Relaxed structures from a DFT study of these cases:
- the reaction MoCl5 → MoCl4* + Cl* on bare Ru(0001)
- MoCl5 adsorbed on bare Ru(0001)

They can include metastable forms and reference structures, such as a clean host or a free molecule. Learned potentials proposed many of the starting structures, and made any amorphous part.

A slab (Cl5MoRu64, net moment 0.6 μB), relaxed in r2SCAN+rVV10 with the first 32 atoms held:
70
Lattice="10.788 0 0 -5.394 9.3427 0 0 0 25" pbc="T T F"
Ru 0 1.557 6
Ru 2.697 1.557 6
Ru 5.394 1.557 6
Ru 8.091 1.557 6
Ru -1.348 3.893 6
Ru 1.348 3.893 6
Ru 4.045 3.893 6
Ru 6.743 3.893 6
Ru -2.697 6.228 6
Ru 0 6.228 6
Ru 2.697 6.228 6
Ru 5.394 6.228 6
Ru -4.045 8.564 6
Ru -1.348 8.564 6
Ru 1.348 8.564 6
Ru 4.045 8.564 6
Ru 1.348 0.779 8.126
Ru 4.045 0.779 8.126
Ru 6.743 0.779 8.126
Ru 9.44 0.779 8.126
Ru 0 3.114 8.126
Ru 2.697 3.114 8.126
Ru 5.394 3.114 8.126
Ru 8.091 3.114 8.126
Ru -1.348 5.45 8.126
Ru 1.348 5.45 8.126
Ru 4.045 5.45 8.126
Ru 6.743 5.45 8.126
Ru -2.697 7.786 8.126
Ru 0 7.786 8.126
Ru 2.697 7.786 8.126
Ru 5.394 7.786 8.126
Ru -0.018 1.571 10.202
Ru 2.71 1.571 10.203
Ru 5.405 1.557 10.249
Ru 8.075 1.557 10.249
Ru -1.343 3.903 10.266
Ru 1.346 3.9 10.272
Ru 4.034 3.901 10.266
Ru 6.74 3.9 10.273
Ru -2.705 6.239 10.259
Ru -0.002 6.23 10.254
Ru 2.695 6.229 10.255
Ru 5.398 6.239 10.261
Ru -4.049 8.561 10.259
Ru -1.352 8.563 10.272
Ru 1.346 8.562 10.266
Ru 4.045 8.563 10.272
Ru 1.345 0.811 12.238
Ru 4.062 0.804 12.308
Ru 6.739 0.775 12.294
Ru 9.417 0.804 12.308
Ru -0.004 3.083 12.329
Ru 2.695 3.082 12.328
Ru 5.422 3.138 12.288
Ru 8.057 3.137 12.288
Ru -1.353 5.434 12.294
Ru 4.043 5.434 12.294
Ru 6.739 5.409 12.305
Ru 1.346 5.476 12.308
Ru 0.028 7.782 12.301
Ru 2.662 7.782 12.301
Ru -2.65 7.759 12.387
Ru 5.341 7.759 12.387
Cl -0.525 1.748 14.428
Cl 3.227 1.747 14.432
Mo -4.039 9.233 14.5
Cl -2.342 7.561 14.751
Cl 5.046 7.565 14.752
Cl 1.352 0.45 16.768

A slab (Cl5MoRu64, net moment 0.7 μB), relaxed in r2SCAN+rVV10 with the first 32 atoms held:
70
Lattice="10.788 0 0 -5.394 9.3427 0 0 0 25" pbc="T T F"
Ru 0 1.557 6
Ru 2.697 1.557 6
Ru 5.394 1.557 6
Ru 8.091 1.557 6
Ru -1.348 3.893 6
Ru 1.348 3.893 6
Ru 4.045 3.893 6
Ru 6.743 3.893 6
Ru -2.697 6.228 6
Ru 0 6.228 6
Ru 2.697 6.228 6
Ru 5.394 6.228 6
Ru -4.045 8.564 6
Ru -1.348 8.564 6
Ru 1.348 8.564 6
Ru 4.045 8.564 6
Ru 1.348 0.779 8.126
Ru 4.045 0.779 8.126
Ru 6.743 0.779 8.126
Ru 9.44 0.779 8.126
Ru 0 3.114 8.126
Ru 2.697 3.114 8.126
Ru 5.394 3.114 8.126
Ru 8.091 3.114 8.126
Ru -1.348 5.45 8.126
Ru 1.348 5.45 8.126
Ru 4.045 5.45 8.126
Ru 6.743 5.45 8.126
Ru -2.697 7.786 8.126
Ru 0 7.786 8.126
Ru 2.697 7.786 8.126
Ru 5.394 7.786 8.126
Ru 2.69 1.539 10.242
Ru 5.39 1.559 10.249
Ru 1.329 3.9 10.243
Ru 4.071 3.911 10.192
Ru 2.694 6.228 10.249
Ru 1.34 8.562 10.249
Ru 0.006 1.564 10.275
Ru 8.091 1.561 10.253
Ru -1.353 3.891 10.251
Ru 6.742 3.892 10.273
Ru -2.7 6.23 10.276
Ru -0.009 6.23 10.256
Ru 5.389 6.23 10.273
Ru -4.052 8.565 10.251
Ru -1.354 8.56 10.255
Ru 4.046 8.566 10.253
Ru 2.693 3.116 12.223
Ru 4.092 0.772 12.316
Ru 6.77 0.764 12.291
Ru 9.404 0.764 12.289
Ru 5.378 3.082 12.327
Ru 8.067 3.116 12.294
Ru -1.381 5.468 12.299
Ru 1.363 5.499 12.318
Ru 4.006 5.457 12.326
Ru 6.752 5.46 12.304
Ru -2.702 7.752 12.299
Ru -0.009 7.784 12.291
Ru 2.694 7.824 12.29
Ru 5.384 7.769 12.294
Ru 1.327 0.746 12.399
Ru -0.043 3.118 12.402
Cl 4.404 2.016 14.425
Cl 2.596 5.16 14.43
Mo 1.897 2.671 14.514
Cl 1.301 0.36 14.756
Cl -0.4 3.31 14.756
Cl 2.346 2.921 16.797

A slab (Cl5MoRu64, net moment 0.6 μB), relaxed in r2SCAN+rVV10 with the first 32 atoms held:
70
Lattice="10.788 0 0 -5.394 9.3427 0 0 0 25" pbc="T T F"
Ru 0 1.557 6
Ru 2.697 1.557 6
Ru 5.394 1.557 6
Ru 8.091 1.557 6
Ru -1.348 3.893 6
Ru 1.348 3.893 6
Ru 4.045 3.893 6
Ru 6.743 3.893 6
Ru -2.697 6.228 6
Ru 0 6.228 6
Ru 2.697 6.228 6
Ru 5.394 6.228 6
Ru -4.045 8.564 6
Ru -1.348 8.564 6
Ru 1.348 8.564 6
Ru 4.045 8.564 6
Ru 1.348 0.779 8.126
Ru 4.045 0.779 8.126
Ru 6.743 0.779 8.126
Ru 9.44 0.779 8.126
Ru 0 3.114 8.126
Ru 2.697 3.114 8.126
Ru 5.394 3.114 8.126
Ru 8.091 3.114 8.126
Ru -1.348 5.45 8.126
Ru 1.348 5.45 8.126
Ru 4.045 5.45 8.126
Ru 6.743 5.45 8.126
Ru -2.697 7.786 8.126
Ru 0 7.786 8.126
Ru 2.697 7.786 8.126
Ru 5.394 7.786 8.126
Ru -1.364 3.893 10.249
Ru 1.33 3.907 10.202
Ru 4.059 3.906 10.203
Ru 6.754 3.893 10.249
Ru -0.001 1.556 10.272
Ru 2.693 1.554 10.26
Ru 5.39 1.556 10.272
Ru 8.089 1.555 10.266
Ru -2.699 6.235 10.273
Ru 0.005 6.238 10.266
Ru 2.694 6.236 10.272
Ru 5.383 6.237 10.266
Ru -4.042 8.576 10.261
Ru -1.356 8.575 10.259
Ru 1.346 8.566 10.254
Ru 4.043 8.565 10.255
Ru 2.693 3.148 12.238
Ru 6.772 0.776 12.301
Ru 9.404 0.775 12.301
Ru -0.023 3.139 12.308
Ru 5.411 3.139 12.308
Ru 8.088 3.109 12.294
Ru 1.346 5.417 12.328
Ru 4.043 5.418 12.328
Ru -1.381 5.474 12.288
Ru 6.77 5.475 12.288
Ru -2.7 7.743 12.305
Ru -0.006 7.768 12.294
Ru 2.695 7.812 12.309
Ru 5.392 7.769 12.294
Ru 1.296 0.752 12.387
Ru 4.093 0.753 12.387
Cl 0.83 4.074 14.429
Cl 4.573 4.073 14.433
Mo 2.706 2.215 14.499
Cl 4.405 0.544 14.749
Cl 1.001 0.549 14.751
Cl 2.698 2.768 16.769

A slab (Cl5MoRu64, net moment 0.6 μB), relaxed in r2SCAN+rVV10 with the first 32 atoms held:
70
Lattice="10.788 0 0 -5.394 9.3427 0 0 0 25" pbc="T T F"
Ru 0 1.557 6
Ru 2.697 1.557 6
Ru 5.394 1.557 6
Ru 8.091 1.557 6
Ru -1.348 3.893 6
Ru 1.348 3.893 6
Ru 4.045 3.893 6
Ru 6.743 3.893 6
Ru -2.697 6.228 6
Ru 0 6.228 6
Ru 2.697 6.228 6
Ru 5.394 6.228 6
Ru -4.045 8.564 6
Ru -1.348 8.564 6
Ru 1.348 8.564 6
Ru 4.045 8.564 6
Ru 1.348 0.779 8.126
Ru 4.045 0.779 8.126
Ru 6.743 0.779 8.126
Ru 9.44 0.779 8.126
Ru 0 3.114 8.126
Ru 2.697 3.114 8.126
Ru 5.394 3.114 8.126
Ru 8.091 3.114 8.126
Ru -1.348 5.45 8.126
Ru 1.348 5.45 8.126
Ru 4.045 5.45 8.126
Ru 6.743 5.45 8.126
Ru -2.697 7.786 8.126
Ru 0 7.786 8.126
Ru 2.697 7.786 8.126
Ru 5.394 7.786 8.126
Ru 5.406 1.57 10.241
Ru 1.341 3.895 10.234
Ru -1.351 8.546 10.216
Ru 1.343 8.568 10.25
Ru 0.003 1.563 10.273
Ru 2.697 1.565 10.271
Ru 8.096 1.558 10.264
Ru -1.355 3.893 10.271
Ru 4.043 3.884 10.263
Ru 6.751 3.898 10.255
Ru -2.697 6.225 10.265
Ru -0.001 6.228 10.262
Ru 2.694 6.229 10.255
Ru 5.39 6.229 10.253
Ru -4.043 8.575 10.254
Ru 4.045 8.57 10.25
Ru 4.099 0.756 12.289
Ru 6.766 0.765 12.314
Ru 9.426 0.775 12.296
Ru -0.023 3.135 12.336
Ru 8.114 3.125 12.299
Ru 5.397 3.161 12.336
Ru -1.366 5.449 12.296
Ru 1.345 5.47 12.285
Ru 4.028 5.473 12.291
Ru 6.752 5.455 12.288
Ru -2.734 7.763 12.326
Ru -0.004 7.787 12.31
Ru 2.714 7.79 12.29
Ru 5.362 7.768 12.291
Ru 1.32 0.738 12.369
Ru 2.674 3.188 12.366
Cl -0.049 9.332 14.346
Mo 3.219 1.625 14.434
Cl 1.452 3.345 14.502
Cl -3.598 8.919 14.455
Cl 4.999 3.327 14.7
Cl 3.301 1.425 16.764

A slab (Cl5MoRu64, net moment 0.6 μB), relaxed in r2SCAN+rVV10 with the first 32 atoms held:
70
Lattice="10.788 0 0 -5.394 9.3427 0 0 0 25" pbc="T T F"
Ru 0 1.557 6
Ru 2.697 1.557 6
Ru 5.394 1.557 6
Ru 8.091 1.557 6
Ru -1.348 3.893 6
Ru 1.348 3.893 6
Ru 4.045 3.893 6
Ru 6.743 3.893 6
Ru -2.697 6.228 6
Ru 0 6.228 6
Ru 2.697 6.228 6
Ru 5.394 6.228 6
Ru -4.045 8.564 6
Ru -1.348 8.564 6
Ru 1.348 8.564 6
Ru 4.045 8.564 6
Ru 1.348 0.779 8.126
Ru 4.045 0.779 8.126
Ru 6.743 0.779 8.126
Ru 9.44 0.779 8.126
Ru 0 3.114 8.126
Ru 2.697 3.114 8.126
Ru 5.394 3.114 8.126
Ru 8.091 3.114 8.126
Ru -1.348 5.45 8.126
Ru 1.348 5.45 8.126
Ru 4.045 5.45 8.126
Ru 6.743 5.45 8.126
Ru -2.697 7.786 8.126
Ru 0 7.786 8.126
Ru 2.697 7.786 8.126
Ru 5.394 7.786 8.126
Ru 2.699 1.57 10.25
Ru 4.035 3.884 10.25
Ru 5.394 6.21 10.202
Ru -4.029 8.574 10.201
Ru 8.093 1.549 10.26
Ru -0.006 1.559 10.273
Ru 5.397 1.556 10.273
Ru -1.35 3.895 10.255
Ru 1.343 3.896 10.266
Ru 6.751 3.897 10.266
Ru -2.694 6.227 10.272
Ru -0.003 6.229 10.255
Ru 2.693 6.233 10.272
Ru -1.348 8.555 10.266
Ru 1.357 8.566 10.26
Ru 4.04 8.568 10.258
Ru 5.416 7.774 12.236
Ru 1.375 0.786 12.306
Ru 4.076 0.795 12.288
Ru 6.703 0.802 12.305
Ru 0.007 3.147 12.302
Ru 2.688 3.119 12.294
Ru 5.395 3.079 12.288
Ru 8.072 3.124 12.294
Ru -1.333 5.441 12.308
Ru 1.324 5.427 12.302
Ru 4.052 5.424 12.306
Ru 6.709 5.468 12.329
Ru -2.729 7.805 12.329
Ru -0.018 7.798 12.294
Ru 9.436 0.837 12.389
Ru 2.645 7.759 12.389
Cl 5.29 5.678 14.43
Cl -3.624 8.927 14.431
Mo 4.618 8.231 14.5
Cl 9.419 1.195 14.754
Cl 2.324 7.589 14.752
Cl 5.1 7.952 16.768

A slab (Cl5MoRu64, net moment 0.8 μB), relaxed in r2SCAN+rVV10 with the first 32 atoms held:
70
Lattice="10.788 0 0 -5.394 9.3427 0 0 0 25" pbc="T T F"
Ru 0 1.557 6
Ru 2.697 1.557 6
Ru 5.394 1.557 6
Ru 8.091 1.557 6
Ru -1.348 3.893 6
Ru 1.348 3.893 6
Ru 4.045 3.893 6
Ru 6.743 3.893 6
Ru -2.697 6.228 6
Ru 0 6.228 6
Ru 2.697 6.228 6
Ru 5.394 6.228 6
Ru -4.045 8.564 6
Ru -1.348 8.564 6
Ru 1.348 8.564 6
Ru 4.045 8.564 6
Ru 1.348 0.779 8.126
Ru 4.045 0.779 8.126
Ru 6.743 0.779 8.126
Ru 9.44 0.779 8.126
Ru 0 3.114 8.126
Ru 2.697 3.114 8.126
Ru 5.394 3.114 8.126
Ru 8.091 3.114 8.126
Ru -1.348 5.45 8.126
Ru 1.348 5.45 8.126
Ru 4.045 5.45 8.126
Ru 6.743 5.45 8.126
Ru -2.697 7.786 8.126
Ru 0 7.786 8.126
Ru 2.697 7.786 8.126
Ru 5.394 7.786 8.126
Ru 5.392 1.546 10.228
Ru 0.003 1.559 10.229
Ru 4.037 3.901 10.215
Ru 6.747 3.903 10.225
Ru -4.04 8.562 10.248
Ru 2.703 1.558 10.279
Ru 8.083 1.557 10.266
Ru -1.353 3.905 10.268
Ru 1.336 3.897 10.254
Ru -2.7 6.237 10.266
Ru -0.008 6.234 10.275
Ru 2.692 6.243 10.258
Ru 5.389 6.226 10.279
Ru -1.355 8.563 10.258
Ru 1.345 8.565 10.258
Ru 4.039 8.56 10.251
Ru 1.331 0.778 12.308
Ru 6.777 0.771 12.333
Ru 9.473 0.771 12.299
Ru -0.008 3.118 12.304
Ru 5.389 3.122 12.319
Ru 8.087 3.095 12.313
Ru 2.687 3.152 12.293
Ru -1.341 5.487 12.302
Ru 1.312 5.486 12.288
Ru 4.009 5.484 12.314
Ru -2.699 7.786 12.292
Ru -0.011 7.768 12.302
Ru 2.686 7.789 12.287
Ru 5.388 7.782 12.288
Ru 4.042 0.754 12.353
Ru 6.752 5.478 12.355
Cl 0.065 1.585 14.252
Mo 5.276 3.16 14.497
Cl 3.121 4.385 14.521
Cl 7.401 1.947 14.564
Cl 4.113 1.052 14.832
Cl 6.508 5.23 14.838
